Relaxed point defects in NiIr3Si4 (P21/m)

Each is one defect in a periodic cell, named by the atoms that it adds and removes. Nearby atoms may have rearranged, and its site needn't be the most stable one. Unless it was free, the lattice is the bulk crystal's, which may come from another functional.

As in place of one Ni atom (AsIr36Ni11Si48), relaxed in r2SCAN:
96
Lattice="10.814 0 0.0313 -5.407 -10.0256 -0.0157 10.8212 0 -12.1504" pbc="T T T"
Si 15.273 -7.383 -11.797
Si 20.68 -0.969 -11.781
Si 9.889 -7.499 -11.707
Si 9.834 -4.205 -11.686
Si 15.24 -4.147 -11.67
Si 15.296 -0.853 -11.692
Ir 8.185 -9.189 -10.982
Ir 13.536 -5.934 -10.963
Ir 13.428 -9.189 -10.862
Ir 8.12 -5.903 -10.915
Ir 13.527 -2.448 -10.899
Ir 18.943 -2.418 -10.947
As 5.211 -9.189 -10.386
Ni 10.818 -9.189 -10.39
Ni 10.826 -5.831 -10.381
Ni 16.259 -5.767 -10.373
Ni 10.852 -2.585 -10.388
Ni 16.232 -2.521 -10.366
Si 7.196 -4.151 -9.61
Si 12.603 -4.2 -9.594
Si 7.247 -7.518 -9.496
Si 12.509 -7.493 -9.53
Si 17.916 -0.859 -9.514
Si 12.654 -0.834 -9.481
Si 14.59 -5.85 -8.762
Si 9.183 -2.502 -8.778
Si 9.181 -9.189 -8.73
Si 9.081 -5.845 -8.677
Si 14.488 -2.507 -8.661
Si 3.453 -9.189 -8.528
Ir 5.404 -7.586 -7.965
Ir 10.827 -4.211 -7.976
Ir 5.42 -4.141 -7.992
Ir 10.807 -7.483 -7.91
Ir 16.213 -0.868 -7.894
Ir 10.81 -0.766 -7.95
Ir 8.119 -4.091 -7.353
Ir 8.108 -7.595 -7.267
Ir 2.699 -7.355 -7.287
Ir 13.526 -4.26 -7.337
Ir 8.106 -0.997 -7.272
Ir 13.515 -0.757 -7.251
Si 6.402 -5.848 -6.565
Si 0.984 -9.189 -6.528
Si 11.775 -5.817 -6.453
Si 6.368 -2.535 -6.468
Si 11.809 -2.504 -6.549
Si 6.375 -9.189 -6.428
Si 4.45 -4.198 -5.706
Si 9.857 -4.153 -5.69
Si 4.418 -7.496 -5.597
Si 9.838 -7.514 -5.579
Si 9.825 -0.856 -5.582
Si 15.245 -0.837 -5.563
Ir 2.709 -9.189 -4.879
Ir 8.129 -5.755 -4.873
Ir 13.536 -2.597 -4.857
Ir 8.115 -9.189 -4.755
Ir 2.717 -5.766 -4.809
Ir 8.124 -2.585 -4.793
Ir 0.01 -9.188 -4.177
Ir 5.416 -9.189 -4.164
Ir 5.422 -5.809 -4.195
Ir 10.835 -5.793 -4.186
Ir 5.428 -2.56 -4.202
Ir 10.829 -2.542 -4.18
Si 1.718 -7.496 -3.461
Si 7.14 -7.459 -3.44
Si 1.7 -4.163 -3.375
Si 7.107 -4.189 -3.359
Si 7.125 -0.856 -3.445
Si 12.548 -0.893 -3.424
Si 3.641 -9.189 -2.616
Si 3.658 -5.824 -2.56
Si 9.107 -5.808 -2.63
Si 3.7 -2.543 -2.645
Si -1.761 -9.189 -2.535
Si 9.065 -2.528 -2.545
Ni 0.005 -7.507 -1.765
Ni 5.424 -7.529 -1.753
Ni -0.015 -4.176 -1.756
Ni 5.392 -4.176 -1.741
Ni 5.412 -0.844 -1.75
Ni 10.831 -0.823 -1.737
Ir 2.682 -7.543 -1.232
Ir -2.677 -7.376 -1.225
Ir 8.1 -4.258 -1.152
Ir 2.693 -4.093 -1.168
Ir 2.73 -0.976 -1.209
Ir 8.089 -0.809 -1.216
Si -4.198 -9.188 -0.697
Si 0.975 -5.841 -0.458
Si 0.931 -9.189 -0.448
Si 6.346 -5.827 -0.4
Si 0.939 -2.525 -0.416
Si 6.382 -2.511 -0.442

As in place of one Ir atom (AsIr35Ni12Si48), relaxed in r2SCAN:
96
Lattice="10.814 0 0.0313 -5.407 -10.0256 -0.0157 10.8212 0 -12.1504" pbc="T T T"
Si 9.886 -7.549 -11.759
Si 15.267 -7.516 -11.684
Si 9.828 -4.19 -11.652
Si 15.293 -0.806 -11.743
Si 20.674 -0.839 -11.669
Si 15.235 -4.165 -11.636
Ir 8.126 -5.988 -10.956
Ir 8.116 -9.19 -10.927
Ir 13.537 -9.19 -10.935
Ir 13.512 -5.888 -10.93
Ir 18.919 -2.467 -10.914
Ir 13.533 -2.366 -10.94
Ni 5.396 -9.19 -10.363
Ni 10.844 -9.19 -10.412
Ni 10.807 -5.879 -10.384
Ni 16.231 -5.846 -10.381
Ni 10.824 -2.509 -10.397
Ni 16.214 -2.475 -10.368
Si 7.177 -4.222 -9.63
Si 12.584 -4.133 -9.614
Si 7.119 -7.553 -9.522
Si 12.565 -7.536 -9.535
Si 12.526 -0.802 -9.507
Si 17.972 -0.818 -9.519
Si 9.164 -9.19 -8.75
Si 14.467 -5.823 -8.75
Si 9.06 -2.532 -8.766
Si 3.711 -9.19 -8.691
Si 9.096 -5.913 -8.683
Si 14.503 -2.442 -8.668
Ir 5.393 -7.354 -7.956
Ir 5.411 -4.23 -8.004
Ir 10.818 -4.124 -7.988
Ir 10.803 -7.533 -7.945
Ir 10.8 -1.001 -7.941
Ir 16.21 -0.821 -7.93
Ir 8.121 -4.193 -7.358
Ir 2.703 -7.48 -7.315
Ir 13.528 -4.162 -7.343
Ir 8.11 -0.875 -7.299
Ir 8.097 -7.678 -7.191
Ir 13.504 -0.677 -7.175
Si 6.09 -9.19 -6.689
Si 1.037 -9.19 -6.523
Si 6.438 -5.812 -6.485
Si 11.807 -5.811 -6.523
Si 6.4 -2.543 -6.538
Si 11.845 -2.543 -6.47
Si 4.444 -4.15 -5.718
Si 9.851 -4.205 -5.702
Si 9.948 -7.46 -5.607
Si 4.398 -7.436 -5.593
Si 4.541 -0.895 -5.622
Si 9.805 -0.919 -5.577
As 7.873 -9.19 -5.023
Ir 2.716 -5.74 -4.853
Ir 2.751 -9.19 -4.832
Ir 8.124 -5.807 -4.812
Ir 8.123 -2.615 -4.838
Ir 13.531 -2.548 -4.796
Ir 0.077 -9.19 -4.237
Ir 5.426 -9.19 -4.223
Ir 10.829 -5.774 -4.151
Ir 5.418 -5.732 -4.174
Ir 5.422 -2.58 -4.167
Ir 10.825 -2.623 -4.159
Si 1.768 -7.462 -3.472
Si 7.175 -0.892 -3.457
Si 7.012 -7.398 -3.391
Si 1.722 -4.178 -3.353
Si 12.419 -0.957 -3.375
Si 7.129 -4.177 -3.337
Si -1.494 -9.19 -2.567
Si 3.637 -9.19 -2.558
Si 3.684 -5.809 -2.595
Si 9.091 -2.545 -2.58
Si 9.073 -5.853 -2.513
Si 3.666 -2.502 -2.529
Ni 0.044 -7.501 -1.79
Ni 5.451 -0.853 -1.775
Ni 5.386 -7.516 -1.732
Ni -0.013 -4.184 -1.719
Ni 5.394 -4.171 -1.704
Ni 10.793 -0.839 -1.717
Ir -2.703 -7.651 -1.3
Ir 2.704 -0.703 -1.284
Ir 2.715 -7.445 -1.219
Ir 2.693 -4.219 -1.153
Ir 8.122 -0.909 -1.203
Ir 8.1 -4.136 -1.138
Si 1.024 -9.19 -0.488
Si -4.495 -9.19 -0.425
Si 6.39 -5.861 -0.428
Si 0.93 -5.847 -0.412
Si 0.983 -2.494 -0.444
Si 6.337 -2.508 -0.396

As in place of one Si atom (AsIr36Ni12Si47), relaxed in r2SCAN:
96
Lattice="10.814 0 0.0313 -5.407 -10.0256 -0.0157 10.8212 0 -12.1504" pbc="T T T"
Si 9.866 -7.492 -11.699
Si 15.22 -7.49 -11.65
Si 9.883 -4.194 -11.732
Si 15.291 -4.159 -11.717
Si 15.269 -0.86 -11.68
Si 20.626 -0.862 -11.632
Ir 8.146 -9.182 -10.951
Ir 13.516 -9.188 -10.908
Ir 8.119 -5.804 -10.931
Ir 13.535 -5.777 -10.947
Ir 13.526 -2.554 -10.914
Ir 18.941 -2.574 -10.93
Ni 5.399 -9.189 -10.383
Ni 10.821 -9.189 -10.396
Ni 10.83 -5.839 -10.391
Ni 16.235 -5.837 -10.376
Ni 10.828 -2.515 -10.391
Ni 16.236 -2.513 -10.376
Si 7.172 -7.509 -9.567
Si 12.575 -7.485 -9.564
Si 12.582 -0.841 -9.557
Si 7.142 -4.176 -9.526
Si 12.549 -4.178 -9.509
Si 17.984 -0.866 -9.548
Si 3.672 -9.188 -8.722
Si 9.137 -9.187 -8.73
Si 9.089 -5.838 -8.709
Si 14.539 -5.837 -8.715
Si 9.131 -2.515 -8.728
Si 14.495 -2.516 -8.692
Ir 5.409 -7.534 -7.972
Ir 10.817 -7.479 -7.954
Ir 10.817 -0.817 -7.957
Ir 10.802 -4.205 -7.93
Ir 5.395 -4.149 -7.946
Ir 16.225 -0.872 -7.94
Ir 2.708 -7.478 -7.34
Ir 8.115 -7.539 -7.32
Ir 13.51 -4.211 -7.271
Ir 8.103 -4.146 -7.291
Ir 8.116 -0.87 -7.323
Ir 13.523 -0.812 -7.311
Si 0.985 -9.188 -6.554
Si 6.404 -9.189 -6.504
Si 11.801 -5.852 -6.461
Si 6.388 -5.849 -6.514
Si 6.395 -2.501 -6.48
Si 11.796 -2.502 -6.501
Si 4.441 -7.515 -5.657
Si 9.848 -7.525 -5.633
Si 4.426 -4.183 -5.622
Si 9.833 -4.168 -5.612
Si 9.85 -0.836 -5.638
Si 15.257 -0.826 -5.627
Ir 2.718 -9.186 -4.864
Ir 8.124 -9.197 -4.802
Ir 2.718 -5.887 -4.811
Ir 8.126 -5.87 -4.839
Ir 8.125 -2.472 -4.797
Ir 13.534 -2.468 -4.826
Ir 0.006 -9.194 -4.196
Ir 5.427 -9.186 -4.197
Ir 5.42 -5.853 -4.182
Ir 10.839 -5.844 -4.175
Ir 5.432 -2.498 -4.192
Ir 10.827 -2.506 -4.167
Si 1.739 -4.168 -3.453
Si 1.705 -7.543 -3.418
Si 7.129 -7.516 -3.414
Si 7.138 -4.181 -3.433
Si 7.119 -0.81 -3.404
Si 12.526 -0.837 -3.392
Si -1.755 -9.191 -2.552
Si 3.683 -9.188 -2.629
Si 3.648 -5.862 -2.553
Si 9.094 -5.836 -2.609
Si 3.688 -2.512 -2.625
Si 9.056 -2.491 -2.539
Ni 0.001 -7.516 -1.751
Ni 5.393 -7.467 -1.76
Ni 0.005 -4.188 -1.771
Ni 5.412 -4.162 -1.754
Ni 10.798 -0.885 -1.742
Ni 5.408 -0.836 -1.735
Ir 2.695 -7.601 -1.19
Ir -2.689 -7.422 -1.221
Ir 8.113 -4.228 -1.204
Ir 2.708 -4.122 -1.222
Ir 2.716 -0.932 -1.201
Ir 8.103 -0.753 -1.175
As -4.454 -9.188 -0.48
Si 0.996 -5.844 -0.469
Si 6.401 -2.506 -0.451
Si 0.927 -9.19 -0.416
Si 6.346 -5.82 -0.412
Si 0.938 -2.533 -0.425
